Relaxed structures: P4/nmm SrHCl(001) on Fm-3m NaBr(100)

1 cell of SrHCl(001) on 1 of NaBr(100), with [010] along [011]; the film is strained by +2.0% and +2.0% in the plane and −2.0% along its normal. The learned potential PET-MAD placed the film on the substrate, for up to three pairs of terminations. DFT then relaxed up to 6 Å on each side of the interface, with the rest of the substrate held and the rest of the film rigid, and the same atoms of each slab alone.

The interface (7 Br, 6 Cl, 6 H, 7 Na and 6 Sr atoms), relaxed in r2SCAN+rVV10:
32
Lattice="4.165 0 0 0 4.165 0 0 0 51.84" pbc="T T F"
Br 2.084 2.077 6.593
Na 0.003 4.162 6.722
Na 2.091 2.085 9.584
Br 0 4.162 9.621
Na 0 0 12.554
Br 2.083 2.083 12.554
Br 0 0 15.499
Na 2.083 2.083 15.499
Na 0 0 18.444
Br 2.083 2.083 18.444
Na 2.078 2.072 21.417
Br 4.161 4.155 21.369
Na 4.161 4.146 24.261
Br 2.078 2.063 24.394
Cl 4.162 4.138 26.926
Sr 2.08 2.055 27.88
H 4.162 2.055 29.249
H 2.079 4.137 29.249
Sr 4.162 4.138 30.623
Cl 2.079 2.055 31.621
Cl 4.161 4.136 33.659
Sr 2.079 2.055 34.665
H 4.163 2.053 36.039
H 2.077 4.138 36.041
Sr 4.161 4.137 37.416
Cl 2.079 2.055 38.422
Cl 4.161 4.136 40.46
Sr 2.07 2.055 41.481
H 4.156 2.055 42.839
H 2.072 4.14 42.84
Sr 4.157 4.14 44.206
Cl 2.073 2.062 45.285

The strained slab of P4/nmm SrHCl(001) alone (6 Cl, 6 H and 6 Sr atoms), relaxed in r2SCAN+rVV10:
18
Lattice="4.165 0 0 0 4.165 0 0 0 32" pbc="T T F"
Cl 4.163 4.126 6.753
Sr 2.082 2.044 7.832
H 4.161 2.043 9.2
H 2.081 4.124 9.201
Sr 4.164 4.125 10.562
Cl 2.08 2.041 11.583
Cl 4.161 4.122 13.62
Sr 2.079 2.04 14.626
H 4.163 2.039 16.001
H 2.078 4.124 16.003
Sr 4.162 4.122 17.378
Cl 2.08 2.041 18.384
Cl 4.161 4.122 20.422
Sr 2.07 2.041 21.443
H 4.156 2.041 22.801
H 2.073 4.126 22.801
Sr 4.157 4.126 24.168
Cl 2.074 2.047 25.247
